Relaxed structures from a DFT study of an adlayer of Cp on Co/Si-terminated CoSi(100)

They can include metastable forms and reference structures, such as a clean host or a free molecule. Learned potentials proposed many of the starting structures, and made any amorphous part.

A slab (C20Co48H20Si48), relaxed in rev-vdW-DF2 with the first 48 atoms held:
136
Lattice="12.4992 0 0 -3.1248 9.3744 0 0 0 25" pbc="T T F"
Co 0 2.219 6
Co 6.25 2.219 6
Co 3.125 5.344 6
Co 9.374 5.344 6
Co 0 8.469 6
Co 6.25 8.469 6
Si 0.983 0 6.055
Si 7.232 0 6.055
Si 4.107 3.125 6.055
Si 10.357 3.125 6.055
Si 0.983 6.25 6.055
Si 7.232 6.25 6.055
Si 4.687 0.58 6.874
Si 10.937 0.58 6.874
Co 2.468 1.562 6.929
Co 8.718 1.562 6.929
Si 1.562 3.704 6.874
Si 7.812 3.704 6.874
Co -0.657 4.687 6.929
Co 5.593 4.687 6.929
Si -1.562 6.829 6.874
Si 4.687 6.829 6.874
Co 2.468 7.812 6.929
Co 8.718 7.812 6.929
Co 4.687 2.468 8.21
Co 10.937 2.468 8.21
Co 1.562 5.593 8.21
Co 7.812 5.593 8.21
Co -1.562 8.718 8.21
Co 4.687 8.718 8.21
Si 0.58 1.562 8.264
Si 6.829 1.562 8.264
Si 3.704 4.687 8.264
Si 9.954 4.687 8.264
Si 0.58 7.812 8.264
Si 6.829 7.812 8.264
Co 5.344 0 9.139
Co 11.594 0 9.139
Si 3.125 0.983 9.084
Si 9.374 0.983 9.084
Co 2.219 3.125 9.139
Co 8.469 3.125 9.139
Si 0 4.107 9.084
Si 6.25 4.107 9.084
Co -0.906 6.25 9.139
Co 5.344 6.25 9.139
Si 3.125 7.232 9.084
Si 9.374 7.232 9.084
Co 0.014 2.213 10.423
Co 6.263 2.213 10.423
Co 3.142 5.344 10.409
Co 9.392 5.344 10.409
Co 0.021 8.496 10.419
Co 6.27 8.495 10.419
Si 0.99 0.022 10.498
Si 7.239 0.022 10.498
Si 4.104 3.099 10.505
Si 10.353 3.099 10.505
Si 0.986 6.242 10.47
Si 7.236 6.242 10.47
Si 1.567 3.675 11.327
Si 7.816 3.675 11.327
Co -0.656 4.631 11.308
Co 5.594 4.631 11.309
Si -1.543 6.824 11.266
Si 4.706 6.824 11.266
Co 2.486 7.803 11.311
Co 8.736 7.802 11.311
Si 4.709 0.549 11.368
Si 10.959 0.548 11.367
Co 2.475 1.556 11.382
Co 8.724 1.556 11.381
Co 1.574 5.587 12.543
Co 7.824 5.586 12.543
Co 4.719 2.427 12.628
Co 10.968 2.425 12.627
Co -1.49 8.743 12.593
Co 4.759 8.743 12.592
Si 3.719 4.645 12.818
Si 9.968 4.644 12.818
Si 0.614 7.807 12.786
Si 6.863 7.806 12.784
Si 0.592 1.514 12.889
Si 6.841 1.514 12.888
Co -0.895 6.195 13.314
Co 5.354 6.196 13.314
Si 3.263 7.098 13.39
Si 9.513 7.096 13.39
Co 2.231 3.074 13.509
Co 8.483 3.072 13.508
Si 0.033 4.046 13.538
Si 6.285 4.048 13.541
Co 2.301 9.164 13.582
Co 8.551 9.162 13.581
Si 9.449 0.95 13.689
Si 3.2 0.953 13.69
H 1.014 7.574 15.273
H 7.265 7.566 15.266
C 1.242 8.637 15.302
C 7.491 8.629 15.297
C 1.388 3.067 15.448
C 7.638 3.063 15.446
C 3.286 0.261 15.615
C 9.534 0.251 15.613
C 0.17 3.924 15.571
C 2.509 3.929 15.593
C 6.429 3.931 15.575
C 8.768 3.913 15.59
H 1.36 2.008 15.695
H 7.601 2.003 15.689
H 3.534 3.604 15.732
H 9.79 3.577 15.728
C 2.465 9.163 15.801
C 8.714 9.156 15.798
H 3.372 8.578 15.949
H 9.621 8.571 15.946
H 5.413 9.239 15.865
H -0.835 9.252 15.869
H -0.751 3.501 15.975
H 5.505 3.516 15.982
C 0.656 5.224 16.011
C 2.029 5.242 15.961
C 6.929 5.224 16.019
C 8.302 5.229 15.965
H 2.671 6.095 16.181
H 8.953 6.075 16.187
H -0.001 6.059 16.262
H 6.282 6.064 16.278
C 3.931 1.208 16.531
C 10.177 1.195 16.533
C 5.276 0.963 16.585
C 11.522 0.953 16.586
H 3.412 2.005 17.057
H 9.657 1.988 17.063
H -0.253 1.524 17.166
H 6 1.534 17.164

A slab (C25Co48H25Si48), relaxed in rev-vdW-DF2 with the first 48 atoms held:
146
Lattice="12.4992 0 0 -3.1248 9.3744 0 0 0 25" pbc="T T F"
Co 0 2.219 6
Co 6.25 2.219 6
Co 3.125 5.344 6
Co 9.374 5.344 6
Co 0 8.469 6
Co 6.25 8.469 6
Si 0.983 0 6.055
Si 7.232 0 6.055
Si 4.107 3.125 6.055
Si 10.357 3.125 6.055
Si 0.983 6.25 6.055
Si 7.232 6.25 6.055
Si 4.687 0.58 6.874
Si 10.937 0.58 6.874
Co 2.468 1.562 6.929
Co 8.718 1.562 6.929
Si 1.562 3.704 6.874
Si 7.812 3.704 6.874
Co -0.657 4.687 6.929
Co 5.593 4.687 6.929
Si -1.562 6.829 6.874
Si 4.687 6.829 6.874
Co 2.468 7.812 6.929
Co 8.718 7.812 6.929
Co 4.687 2.468 8.21
Co 10.937 2.468 8.21
Co 1.562 5.593 8.21
Co 7.812 5.593 8.21
Co -1.562 8.718 8.21
Co 4.687 8.718 8.21
Si 0.58 1.562 8.264
Si 6.829 1.562 8.264
Si 3.704 4.687 8.264
Si 9.954 4.687 8.264
Si 0.58 7.812 8.264
Si 6.829 7.812 8.264
Co 5.344 0 9.139
Co 11.594 0 9.139
Si 3.125 0.983 9.084
Si 9.374 0.983 9.084
Co 2.219 3.125 9.139
Co 8.469 3.125 9.139
Si 0 4.107 9.084
Si 6.25 4.107 9.084
Co -0.906 6.25 9.139
Co 5.344 6.25 9.139
Si 3.125 7.232 9.084
Si 9.374 7.232 9.084
Co 0.018 2.235 10.429
Co 6.277 2.243 10.406
Co 3.134 5.336 10.416
Co 9.391 5.347 10.428
Co 0.01 8.461 10.416
Co 6.279 8.478 10.411
Si 0.992 0.003 10.485
Si 4.112 3.132 10.483
Si 10.366 3.132 10.491
Si 0.972 6.223 10.501
Si 7.234 6.236 10.499
Si 4.112 9.369 10.469
Si 4.684 0.565 11.27
Si 10.968 0.562 11.321
Co 2.487 1.528 11.331
Co 8.73 1.548 11.319
Si 1.58 3.661 11.346
Si -1.534 6.817 11.324
Si 4.697 6.804 11.308
Co 2.471 7.753 11.3
Co 8.718 7.814 11.309
Si 7.83 3.672 11.358
Co -0.653 4.659 11.396
Co 5.601 4.679 11.355
Co 4.73 8.71 12.538
Co 4.752 2.481 12.553
Co 10.984 2.451 12.59
Co 7.826 5.549 12.625
Co 1.575 5.569 12.602
Co -1.527 8.753 12.594
Si 0.581 1.523 12.845
Si 6.86 1.577 12.778
Si 3.704 4.638 12.817
Si 9.957 4.608 12.831
Si 6.856 7.758 12.839
Si 0.582 7.787 12.86
Co 2.284 9.303 13.274
Si 9.501 0.855 13.437
Si 9.422 7.151 13.382
Co 2.263 2.977 13.469
Co -0.966 6.22 13.528
Co 5.338 6.192 13.472
Si 3.151 7.15 13.501
Si 3.311 0.881 13.555
Co 8.531 2.913 13.6
Co 8.465 9.213 13.609
Si 0.15 4.018 13.654
Si 6.296 4.069 13.669
H 0.25 0.014 15.32
H 7.145 1.386 15.289
C 7.398 2.446 15.324
H 9.984 4.995 15.274
C -1.454 5.235 15.29
C 4.446 6.156 15.403
H 4.658 1.464 15.482
H 2.784 3.372 15.451
C 3.227 7.001 15.51
C 5.559 7.026 15.535
C 3.592 1.229 15.556
C 6.35 3.483 15.615
C -0.443 4.161 15.556
H 4.419 5.097 15.655
H 6.593 6.733 15.674
C 8.631 9.085 15.714
C 2.621 2.322 15.757
C 8.628 2.936 15.829
H -0.81 3.167 15.823
C -0.938 6.451 15.803
H 5.345 3.155 15.902
H 2.289 6.57 15.852
H -1.5 7.37 15.936
C 3.696 8.309 15.937
C 5.07 8.341 15.881
H 9.502 2.312 15.988
H 8.923 6.847 16.009
H 5.715 9.188 16.106
H 3.034 9.138 16.196
C 3.18 0.16 16.433
C 0.54 4.806 16.438
C 8.574 7.796 16.411
H 11.149 1.724 16.536
C 7.019 4.424 16.517
H 0.588 8.596 16.519
C 8.351 4.133 16.596
C 0.249 6.132 16.557
C 11.166 0.649 16.661
C 1.676 1.853 16.666
H 1.407 4.325 16.882
H 0.798 2.374 17.028
H 6.52 5.239 17.034
C 2.022 0.533 17.079
H 9.085 4.678 17.19
H 0.809 6.832 17.172
C 7.968 7.959 17.633
H -1.691 9.303 17.77
C 7.645 9.356 17.795
H 7.758 7.174 18.359
H 10.304 0.425 18.675

A slab (C25Co48H25Si48), relaxed in rev-vdW-DF2 with the first 48 atoms held:
146
Lattice="12.4992 0 0 -3.1248 9.3744 0 0 0 25" pbc="T T F"
Co 0 2.219 6
Co 6.25 2.219 6
Co 3.125 5.344 6
Co 9.374 5.344 6
Co 0 8.469 6
Co 6.25 8.469 6
Si 0.983 0 6.055
Si 7.232 0 6.055
Si 4.107 3.125 6.055
Si 10.357 3.125 6.055
Si 0.983 6.25 6.055
Si 7.232 6.25 6.055
Si 4.687 0.58 6.874
Si 10.937 0.58 6.874
Co 2.468 1.562 6.929
Co 8.718 1.562 6.929
Si 1.562 3.704 6.874
Si 7.812 3.704 6.874
Co -0.657 4.687 6.929
Co 5.593 4.687 6.929
Si -1.562 6.829 6.874
Si 4.687 6.829 6.874
Co 2.468 7.812 6.929
Co 8.718 7.812 6.929
Co 4.687 2.468 8.21
Co 10.937 2.468 8.21
Co 1.562 5.593 8.21
Co 7.812 5.593 8.21
Co -1.562 8.718 8.21
Co 4.687 8.718 8.21
Si 0.58 1.562 8.264
Si 6.829 1.562 8.264
Si 3.704 4.687 8.264
Si 9.954 4.687 8.264
Si 0.58 7.812 8.264
Si 6.829 7.812 8.264
Co 5.344 0 9.139
Co 11.594 0 9.139
Si 3.125 0.983 9.084
Si 9.374 0.983 9.084
Co 2.219 3.125 9.139
Co 8.469 3.125 9.139
Si 0 4.107 9.084
Si 6.25 4.107 9.084
Co -0.906 6.25 9.139
Co 5.344 6.25 9.139
Si 3.125 7.232 9.084
Si 9.374 7.232 9.084
Co 0.024 2.239 10.429
Co 6.271 2.241 10.412
Co 3.136 5.34 10.419
Co 9.391 5.344 10.422
Co 0.02 8.469 10.411
Co 6.273 8.477 10.408
Si 0.994 0.007 10.468
Si 4.109 3.126 10.504
Si 10.367 3.134 10.486
Si 0.978 6.23 10.506
Si 7.23 6.232 10.495
Si 4.11 9.367 10.473
Si 4.694 0.567 11.284
Si 10.967 0.562 11.315
Co 2.497 1.523 11.347
Co 8.732 1.541 11.312
Si 1.587 3.674 11.347
Si -1.537 6.812 11.309
Si 4.696 6.8 11.317
Co 2.472 7.763 11.315
Co 8.704 7.812 11.295
Si 7.834 3.665 11.357
Co -0.647 4.667 11.389
Co 5.6 4.668 11.361
Co -1.537 8.73 12.542
Co 4.728 8.711 12.544
Co 4.756 2.477 12.595
Co 10.987 2.46 12.576
Co 7.835 5.549 12.611
Co 1.585 5.59 12.614
Si 0.579 1.533 12.794
Si 6.866 1.566 12.787
Si 9.963 4.615 12.825
Si 3.709 4.654 12.849
Si 6.861 7.761 12.838
Si 0.58 7.802 12.857
Co 2.259 9.321 13.317
Si 9.512 0.851 13.426
Si 9.419 7.156 13.363
Co 2.259 3.009 13.451
Co -0.968 6.233 13.521
Co 5.366 6.178 13.466
Si 3.168 7.177 13.539
Si 3.295 0.894 13.587
Co 8.559 2.908 13.577
Si 0.136 4.05 13.644
Co 8.476 9.228 13.592
Si 6.33 4.061 13.661
H 0.252 0.014 15.23
H 7.201 1.354 15.257
C 7.463 2.412 15.291
H 9.974 5.036 15.286
C -1.462 5.27 15.283
C 4.497 6.115 15.389
C 2.743 0.752 15.536
H 1.436 2.608 15.52
C 5.666 6.914 15.502
C 3.331 7.033 15.543
H -1.161 9.363 15.452
C 6.407 3.439 15.583
C -0.457 4.195 15.563
H 4.407 5.055 15.623
H 6.678 6.55 15.632
C 8.675 9.117 15.727
C 2.375 2.144 15.83
C 8.682 2.892 15.833
H 5.398 3.078 15.798
H -0.835 3.212 15.849
C -0.934 6.491 15.777
H 2.394 6.649 15.943
H -1.519 7.39 15.949
C 5.27 8.251 15.888
H 9.563 2.274 15.985
H 8.85 6.86 15.957
C 3.903 8.303 15.98
H 5.967 9.058 16.108
H 3.314 9.177 16.251
C 3.878 0.46 16.392
C 0.528 4.844 16.44
C 8.579 7.819 16.396
H 1.241 8.866 16.442
C 7.048 4.35 16.531
C 0.257 6.179 16.529
H 11.401 1.776 16.631
C 8.384 4.066 16.624
C 11.329 0.699 16.718
C 3.286 2.637 16.751
H 1.364 4.335 16.911
C 4.203 1.593 17.105
H 6.537 5.144 17.07
H 0.809 6.901 17.128
H 3.315 3.647 17.158
H 9.105 4.601 17.243
C 8.033 7.992 17.646
H 5.026 1.697 17.812
C 10.939 0.026 17.853
H 7.802 7.204 18.363
H 10.558 0.48 18.768

A slab (C25Co48H25Si48), relaxed in rev-vdW-DF2 with the first 48 atoms held:
146
Lattice="12.4992 0 0 -3.1248 9.3744 0 0 0 25" pbc="T T F"
Co 0 2.219 6
Co 6.25 2.219 6
Co 3.125 5.344 6
Co 9.374 5.344 6
Co 0 8.469 6
Co 6.25 8.469 6
Si 0.983 0 6.055
Si 7.232 0 6.055
Si 4.107 3.125 6.055
Si 10.357 3.125 6.055
Si 0.983 6.25 6.055
Si 7.232 6.25 6.055
Si 4.687 0.58 6.874
Si 10.937 0.58 6.874
Co 2.468 1.562 6.929
Co 8.718 1.562 6.929
Si 1.562 3.704 6.874
Si 7.812 3.704 6.874
Co -0.657 4.687 6.929
Co 5.593 4.687 6.929
Si -1.562 6.829 6.874
Si 4.687 6.829 6.874
Co 2.468 7.812 6.929
Co 8.718 7.812 6.929
Co 4.687 2.468 8.21
Co 10.937 2.468 8.21
Co 1.562 5.593 8.21
Co 7.812 5.593 8.21
Co -1.562 8.718 8.21
Co 4.687 8.718 8.21
Si 0.58 1.562 8.264
Si 6.829 1.562 8.264
Si 3.704 4.687 8.264
Si 9.954 4.687 8.264
Si 0.58 7.812 8.264
Si 6.829 7.812 8.264
Co 5.344 0 9.139
Co 11.594 0 9.139
Si 3.125 0.983 9.084
Si 9.374 0.983 9.084
Co 2.219 3.125 9.139
Co 8.469 3.125 9.139
Si 0 4.107 9.084
Si 6.25 4.107 9.084
Co -0.906 6.25 9.139
Co 5.344 6.25 9.139
Si 3.125 7.232 9.084
Si 9.374 7.232 9.084
Co 0.025 2.221 10.413
Co 6.266 2.247 10.418
Co 9.378 5.341 10.431
Co 3.149 5.352 10.418
Co 0.018 8.471 10.398
Co 6.27 8.467 10.417
Si 4.116 3.141 10.497
Si 10.356 3.133 10.471
Si 0.988 6.233 10.489
Si 7.233 6.233 10.52
Si -2.134 9.364 10.483
Si 4.109 9.361 10.475
Si 10.976 0.544 11.3
Si 4.686 0.585 11.29
Co 2.489 1.55 11.321
Co 8.721 1.527 11.31
Si 1.587 3.686 11.33
Co -0.638 4.645 11.313
Si -1.574 6.798 11.302
Si 4.691 6.801 11.339
Co 2.472 7.789 11.318
Si 7.837 3.661 11.374
Co 5.6 4.676 11.377
Co 8.737 7.776 11.353
Co 10.974 2.474 12.531
Co 4.732 2.493 12.599
Co 7.843 5.54 12.64
Co 1.622 5.585 12.595
Co -1.51 8.717 12.568
Co 4.705 8.704 12.568
Si 0.577 1.548 12.733
Si 6.837 1.543 12.797
Si 0.601 7.761 12.752
Si 6.872 7.754 12.835
Si 3.721 4.648 12.893
Si 9.955 4.631 12.893
Si 9.53 0.813 13.393
Co -0.899 6.182 13.351
Co 2.202 9.306 13.387
Si 3.219 0.875 13.54
Co 2.214 2.999 13.503
Si 0.086 4.082 13.538
Co 5.385 6.183 13.492
Co 8.517 9.269 13.477
Co 8.579 2.848 13.557
Si 9.484 7.144 13.636
Si 3.175 7.191 13.633
Si 6.341 4.055 13.703
H 5.325 0.128 15.061
C 4.166 0.203 15.245
H 0.743 0.551 15.179
H 7.218 1.334 15.308
C 7.546 2.373 15.297
H -0.899 2.892 15.423
C 4.649 6.103 15.439
H 1.688 2.174 15.49
C -0.086 3.62 15.51
C 5.773 6.971 15.526
C 6.596 3.488 15.638
H 6.812 6.666 15.601
H 0.563 7.385 15.554
C 9.348 9.253 15.554
C 8.851 2.789 15.682
C 1.301 3.172 15.72
H 4.638 5.048 15.704
C 3.438 6.951 15.657
H -1.798 7.53 15.655
C 9.639 7.803 15.696
H 9.682 2.107 15.849
H 4.133 2.354 15.95
C 5.307 8.264 15.981
C 0.52 8.397 15.952
H 5.641 3.201 16.086
H 2.533 6.512 16.071
C 3.931 1.319 16.195
C 3.95 8.219 16.155
H 5.954 9.113 16.187
C -0.236 4.809 16.329
C 8.722 4.04 16.398
C 7.414 4.421 16.427
H -1.144 5.403 16.407
H 3.331 9.025 16.548
C 11.598 0.226 16.597
C 1.912 4.074 16.582
H 11.254 1.234 16.826
C 8.888 7.373 16.845
H 2.944 4.026 16.928
H 9.558 4.542 16.879
H 7.011 5.285 16.944
C 0.966 5.071 16.96
C 0.022 8.782 17.169
C 3.309 0.832 17.312
H 8.89 6.374 17.262
C 8.185 8.451 17.367
H 1.163 5.908 17.629
H -0.461 8.132 17.9
H 2.948 1.426 18.151
H 7.517 8.418 18.228

A slab (C25Co48H25Si48), relaxed in rev-vdW-DF2 with the first 48 atoms held:
146
Lattice="12.4992 0 0 -3.1248 9.3744 0 0 0 25" pbc="T T F"
Co 0 2.219 6
Co 6.25 2.219 6
Co 3.125 5.344 6
Co 9.374 5.344 6
Co 0 8.469 6
Co 6.25 8.469 6
Si 0.983 0 6.055
Si 7.232 0 6.055
Si 4.107 3.125 6.055
Si 10.357 3.125 6.055
Si 0.983 6.25 6.055
Si 7.232 6.25 6.055
Si 4.687 0.58 6.874
Si 10.937 0.58 6.874
Co 2.468 1.562 6.929
Co 8.718 1.562 6.929
Si 1.562 3.704 6.874
Si 7.812 3.704 6.874
Co -0.657 4.687 6.929
Co 5.593 4.687 6.929
Si -1.562 6.829 6.874
Si 4.687 6.829 6.874
Co 2.468 7.812 6.929
Co 8.718 7.812 6.929
Co 4.687 2.468 8.21
Co 10.937 2.468 8.21
Co 1.562 5.593 8.21
Co 7.812 5.593 8.21
Co -1.562 8.718 8.21
Co 4.687 8.718 8.21
Si 0.58 1.562 8.264
Si 6.829 1.562 8.264
Si 3.704 4.687 8.264
Si 9.954 4.687 8.264
Si 0.58 7.812 8.264
Si 6.829 7.812 8.264
Co 5.344 0 9.139
Co 11.594 0 9.139
Si 3.125 0.983 9.084
Si 9.374 0.983 9.084
Co 2.219 3.125 9.139
Co 8.469 3.125 9.139
Si 0 4.107 9.084
Si 6.25 4.107 9.084
Co -0.906 6.25 9.139
Co 5.344 6.25 9.139
Si 3.125 7.232 9.084
Si 9.374 7.232 9.084
Co 0.019 2.234 10.429
Co 6.277 2.243 10.406
Co 3.135 5.336 10.416
Co 9.392 5.346 10.428
Co 0.01 8.46 10.416
Co 6.28 8.478 10.411
Si 0.993 0.003 10.485
Si 4.112 3.132 10.483
Si 10.366 3.131 10.491
Si 0.972 6.222 10.502
Si 7.234 6.236 10.499
Si 4.113 9.368 10.469
Si 4.685 0.565 11.27
Si 10.969 0.561 11.321
Co 2.487 1.528 11.33
Co 8.731 1.547 11.319
Si 1.581 3.661 11.346
Si -1.533 6.816 11.324
Si 4.697 6.803 11.309
Co 2.472 7.753 11.301
Co 8.719 7.813 11.309
Si 7.83 3.671 11.358
Co -0.652 4.658 11.396
Co 5.602 4.678 11.355
Co 4.731 8.709 12.538
Co 10.984 2.45 12.59
Co 4.753 2.481 12.552
Co 7.827 5.548 12.624
Co 1.576 5.567 12.603
Co -1.526 8.753 12.595
Si 0.582 1.522 12.845
Si 6.86 1.576 12.777
Si 3.705 4.636 12.817
Si 9.958 4.607 12.83
Si 6.857 7.756 12.839
Si 0.583 7.786 12.859
Co 2.284 9.302 13.274
Si 9.502 0.854 13.436
Si 9.423 7.149 13.381
Co 2.264 2.974 13.471
Co -0.964 6.219 13.527
Co 5.339 6.19 13.472
Si 3.153 7.15 13.503
Si 3.311 0.88 13.554
Co 8.533 2.911 13.6
Co 8.465 9.212 13.61
Si 0.151 4.016 13.655
Si 6.298 4.068 13.669
H 0.248 0.012 15.317
H 7.145 1.383 15.286
C 7.4 2.441 15.322
H 9.985 4.997 15.273
C -1.452 5.233 15.29
C 4.448 6.151 15.403
H 4.668 1.461 15.48
H 2.792 3.369 15.451
C 3.232 6.999 15.512
C 5.563 7.019 15.535
C 3.603 1.227 15.557
C 6.355 3.481 15.616
C -0.444 4.158 15.557
H 4.419 5.092 15.654
H 6.596 6.723 15.673
C 8.631 9.081 15.715
C 2.628 2.317 15.751
C 8.632 2.927 15.828
H -0.813 3.164 15.821
C -0.934 6.449 15.804
H 5.35 3.155 15.905
H 2.293 6.57 15.855
H -1.494 7.37 15.935
C 3.704 8.305 15.941
C 5.078 8.334 15.884
H 9.504 2.301 15.986
H 8.925 6.843 16.003
H 5.726 9.179 16.109
H 3.045 9.135 16.203
C 3.188 0.158 16.431
C 0.54 4.801 16.439
C 8.578 7.791 16.409
H 11.152 1.718 16.545
C 7.028 4.419 16.518
H 0.598 8.595 16.521
C 8.359 4.124 16.596
C 0.251 6.128 16.558
C 11.17 0.643 16.667
C 1.679 1.846 16.655
H 1.405 4.318 16.884
H 0.797 2.364 17.01
H 6.531 5.234 17.037
C 2.025 0.528 17.071
H 9.094 4.666 17.191
H 0.813 6.827 17.174
C 7.978 7.951 17.634
H -1.69 9.295 17.756
C 7.655 9.347 17.801
H 7.772 7.164 18.36
H 10.319 0.414 18.685

A slab (C30Co48H30Si48), relaxed in rev-vdW-DF2 with the first 48 atoms held:
156
Lattice="12.4992 0 0 -3.1248 9.3744 0 0 0 25" pbc="T T F"
Co 0 2.219 6
Co 6.25 2.219 6
Co 3.125 5.344 6
Co 9.374 5.344 6
Co 0 8.469 6
Co 6.25 8.469 6
Si 0.983 0 6.055
Si 7.232 0 6.055
Si 4.107 3.125 6.055
Si 10.357 3.125 6.055
Si 0.983 6.25 6.055
Si 7.232 6.25 6.055
Si 4.687 0.58 6.874
Si 10.937 0.58 6.874
Co 2.468 1.562 6.929
Co 8.718 1.562 6.929
Si 1.562 3.704 6.874
Si 7.812 3.704 6.874
Co -0.657 4.687 6.929
Co 5.593 4.687 6.929
Si -1.562 6.829 6.874
Si 4.687 6.829 6.874
Co 2.468 7.812 6.929
Co 8.718 7.812 6.929
Co 4.687 2.468 8.21
Co 10.937 2.468 8.21
Co 1.562 5.593 8.21
Co 7.812 5.593 8.21
Co -1.562 8.718 8.21
Co 4.687 8.718 8.21
Si 0.58 1.562 8.264
Si 6.829 1.562 8.264
Si 3.704 4.687 8.264
Si 9.954 4.687 8.264
Si 0.58 7.812 8.264
Si 6.829 7.812 8.264
Co 5.344 0 9.139
Co 11.594 0 9.139
Si 3.125 0.983 9.084
Si 9.374 0.983 9.084
Co 2.219 3.125 9.139
Co 8.469 3.125 9.139
Si 0 4.107 9.084
Si 6.25 4.107 9.084
Co -0.906 6.25 9.139
Co 5.344 6.25 9.139
Si 3.125 7.232 9.084
Si 9.374 7.232 9.084
Co 0.018 2.22 10.424
Co 6.268 2.22 10.424
Co 3.143 5.345 10.424
Co 9.393 5.345 10.424
Co 0.019 8.47 10.424
Co 6.268 8.47 10.424
Si 4.114 3.123 10.48
Si 10.364 3.123 10.48
Si 0.99 6.248 10.48
Si 7.239 6.248 10.48
Si -2.136 9.373 10.48
Si 4.114 9.373 10.48
Si 4.707 0.552 11.324
Si 10.956 0.552 11.325
Co 2.476 1.554 11.332
Co 8.725 1.554 11.332
Si 1.582 3.677 11.324
Si 7.832 3.677 11.324
Co -0.649 4.679 11.332
Co 5.6 4.679 11.332
Si -1.543 6.802 11.325
Si 4.707 6.802 11.325
Co 2.476 7.803 11.333
Co 8.726 7.803 11.333
Co 4.722 2.457 12.585
Co 10.971 2.457 12.585
Co 1.597 5.581 12.584
Co 7.847 5.581 12.584
Co -1.528 8.707 12.584
Co 4.722 8.706 12.585
Si 0.593 1.501 12.822
Si 6.844 1.5 12.822
Si 3.719 4.626 12.823
Si 9.969 4.626 12.824
Si 0.594 7.75 12.822
Si 6.844 7.75 12.823
Si 3.199 0.906 13.46
Si 9.448 0.906 13.462
Si 0.073 4.03 13.459
Si 6.323 4.03 13.46
Si 3.2 7.156 13.461
Si 9.449 7.155 13.461
Co 2.216 2.985 13.57
Co 8.465 2.985 13.571
Co -0.906 6.11 13.573
Co 5.343 6.109 13.573
Co 2.216 9.235 13.572
Co 8.466 9.235 13.572
H 5.357 1.421 15.312
H 11.593 1.42 15.317
H 2.22 4.545 15.309
H 8.467 4.544 15.315
H -0.902 7.67 15.316
H 5.348 7.667 15.318
C 5.482 0.363 15.576
C 11.737 0.363 15.576
C 2.346 3.487 15.574
C 8.596 3.484 15.574
C -0.755 6.613 15.575
C 5.493 6.61 15.577
H 1.484 0.336 15.713
H 7.726 0.305 15.739
H 4.589 3.438 15.747
H 10.839 3.439 15.746
H 1.491 6.597 15.726
H 7.739 6.59 15.726
C 0.538 0.037 16.157
C 6.771 0.02 16.171
C 9.884 3.148 16.174
C 3.633 3.152 16.177
C 0.543 6.294 16.163
C 6.791 6.289 16.164
H 0.279 3.076 16.418
H 6.53 3.067 16.419
H 3.441 6.164 16.441
H 9.692 6.165 16.438
H 0.293 9.332 16.43
C 1.355 2.975 16.526
C 7.607 2.966 16.524
C -1.728 6.079 16.534
C 4.52 6.078 16.537
C 1.369 9.227 16.532
C 7.642 9.209 16.541
H 6.563 9.3 16.452
C 3.421 2.501 17.38
C 9.675 2.491 17.374
C 0.354 5.631 17.363
C 6.602 5.628 17.365
C -2.772 8.75 17.358
C 3.439 8.74 17.372
C 2.009 2.391 17.593
C 8.262 2.378 17.588
C -1.055 5.499 17.59
C 5.193 5.498 17.593
C 2.027 8.638 17.594
C 8.319 8.627 17.593
H 10.449 2.129 18.049
H 1.138 5.279 18.031
H 7.387 5.274 18.032
H -1.985 8.393 18.02
H 4.214 8.374 18.044
H 4.194 2.141 18.057
H 1.533 1.916 18.449
H 7.787 1.899 18.443
H -1.515 5.01 18.448
H 4.732 5.011 18.451
H 7.862 8.142 18.455
H 1.553 8.164 18.452
